Relaxed structures: Fm-3m Co2MnSi(110) on Pnma Bi2S3(100)

2 cells of Co2MnSi(110) on 1 of Bi2S3(100), with [1-10] along [010]; the film is strained by +1.1% and −0.4% in the plane and −0.4% along its normal. The learned potential PET-MAD placed the film on the substrate, for up to three pairs of terminations. DFT then relaxed up to 6 Å on each side of the interface, with the rest of the substrate held and the rest of the film rigid, and the same atoms of each slab alone.

The interface (16 Bi, 24 Co, 12 Mn, 24 S and 12 Si atoms), relaxed in r2SCAN+rVV10:
88
Lattice="3.9862 0 0 0 11.1017 0 0 0 48" pbc="T T F"
S 0.989 2.112 7.058
Bi 2.981 0.486 7.817
S 2.98 5.05 8.016
S 0.99 9.658 9.037
Bi 0.987 3.841 9.23
Bi 2.984 7.551 9.805
S 2.982 1.465 10.161
S 0.989 6.193 10.986
Bi 0.99 10.809 11.391
S 2.984 9.006 12.036
S 0.997 3.408 12.85
Bi 2.99 5.189 13.463
S 2.99 0.631 13.9
S 0.997 6.979 14.732
Bi 0.997 1.936 15.123
Bi 2.99 9.166 15.454
S 2.99 4.123 15.845
S 0.997 10.471 16.677
Bi 0.997 5.913 17.114
S 2.99 7.694 17.727
S 0.997 2.143 18.54
Bi 2.99 0.362 19.153
S 2.99 4.92 19.59
S 0.997 9.674 20.421
Bi 0.997 3.615 20.812
Bi 2.99 7.487 21.144
S 2.99 1.428 21.535
S 0.997 6.182 22.366
Bi 0.997 10.739 22.803
S 2.99 8.958 23.416
S 1.527 3.588 24.348
Bi 3.763 5.544 25.031
S 3.75 0.472 25.547
S 1.413 7.301 26.142
Bi 1.626 2.149 26.504
Bi 0.341 9.445 27.215
S 3.728 4.059 27.364
Bi 1.762 5.505 28.961
S 1.752 0.648 29.581
S 3.715 7.8 29.561
Mn 3.753 0.701 30.974
Co 1.766 7.661 31.149
Mn 3.762 6.115 31.213
Co 1.755 2.124 31.254
Co 1.762 4.713 31.323
Co 1.76 10.41 31.329
Si 3.754 3.439 31.378
Si 3.759 9.149 31.423
Si 1.768 0.687 33.245
Co 3.761 2.025 33.242
Si 1.768 6.227 33.194
Co 3.762 7.597 33.195
Mn 1.768 8.99 33.216
Mn 1.768 3.408 33.283
Co 3.761 4.829 33.264
Co 3.761 10.448 33.267
Mn 3.763 0.671 35.23
Co 1.771 2.041 35.223
Si 3.763 3.442 35.217
Co 1.771 4.838 35.202
Mn 3.763 6.231 35.205
Co 1.771 7.606 35.195
Si 3.764 8.998 35.194
Co 1.77 10.38 35.201
Si 1.769 0.67 37.178
Co 3.762 2.058 37.178
Mn 1.769 3.446 37.178
Co 3.762 4.834 37.178
Si 1.769 6.221 37.178
Co 3.762 7.609 37.178
Mn 1.769 8.997 37.178
Co 3.762 10.384 37.178
Mn 3.762 0.67 39.14
Co 1.769 2.058 39.14
Si 3.762 3.446 39.14
Co 1.769 4.834 39.14
Mn 3.762 6.221 39.14
Co 1.769 7.609 39.14
Si 3.762 8.997 39.14
Co 1.769 10.384 39.14
Si 1.769 0.67 41.102
Co 3.762 2.058 41.102
Mn 1.769 3.446 41.102
Co 3.762 4.834 41.102
Si 1.769 6.221 41.102
Co 3.762 7.609 41.102
Mn 1.769 8.997 41.102
Co 3.762 10.384 41.102

The strained slab of Fm-3m Co2MnSi(110) alone (24 Co, 12 Mn and 12 Si atoms), relaxed in r2SCAN+rVV10:
48
Lattice="3.9862 0 0 0 11.1017 0 0 0 23.04" pbc="T T F"
Mn 0.096 0.697 6.528
Mn 0.096 6.248 6.528
Co 2.089 2.157 6.612
Co 2.089 4.787 6.612
Co 2.089 7.708 6.612
Co 2.089 10.338 6.612
Si 0.096 3.472 6.685
Si 0.096 9.023 6.685
Si 2.089 0.697 8.522
Si 2.089 6.248 8.522
Co 0.096 2.07 8.578
Mn 2.089 3.472 8.581
Co 0.096 4.874 8.578
Co 0.096 7.621 8.578
Mn 2.089 9.023 8.581
Co 0.096 10.425 8.578
Mn 0.096 0.697 10.541
Co 2.089 2.076 10.534
Si 0.096 3.472 10.529
Co 2.089 4.869 10.534
Mn 0.096 6.248 10.541
Co 2.089 7.627 10.534
Si 0.096 9.023 10.529
Co 2.089 10.419 10.534
Si 2.089 0.697 12.501
Co 0.095 2.085 12.501
Mn 2.089 3.472 12.501
Co 0.095 4.86 12.501
Si 2.089 6.248 12.501
Co 0.095 7.635 12.501
Mn 2.089 9.023 12.501
Co 0.095 10.411 12.501
Mn 0.095 0.697 14.463
Co 2.089 2.085 14.463
Si 0.095 3.472 14.463
Co 2.089 4.86 14.463
Mn 0.095 6.248 14.463
Co 2.089 7.635 14.463
Si 0.095 9.023 14.463
Co 2.089 10.411 14.463
Si 2.089 0.697 16.425
Co 0.095 2.085 16.425
Mn 2.089 3.472 16.425
Co 0.095 4.86 16.425
Si 2.089 6.248 16.425
Co 0.095 7.635 16.425
Mn 2.089 9.023 16.425
Co 0.095 10.411 16.425
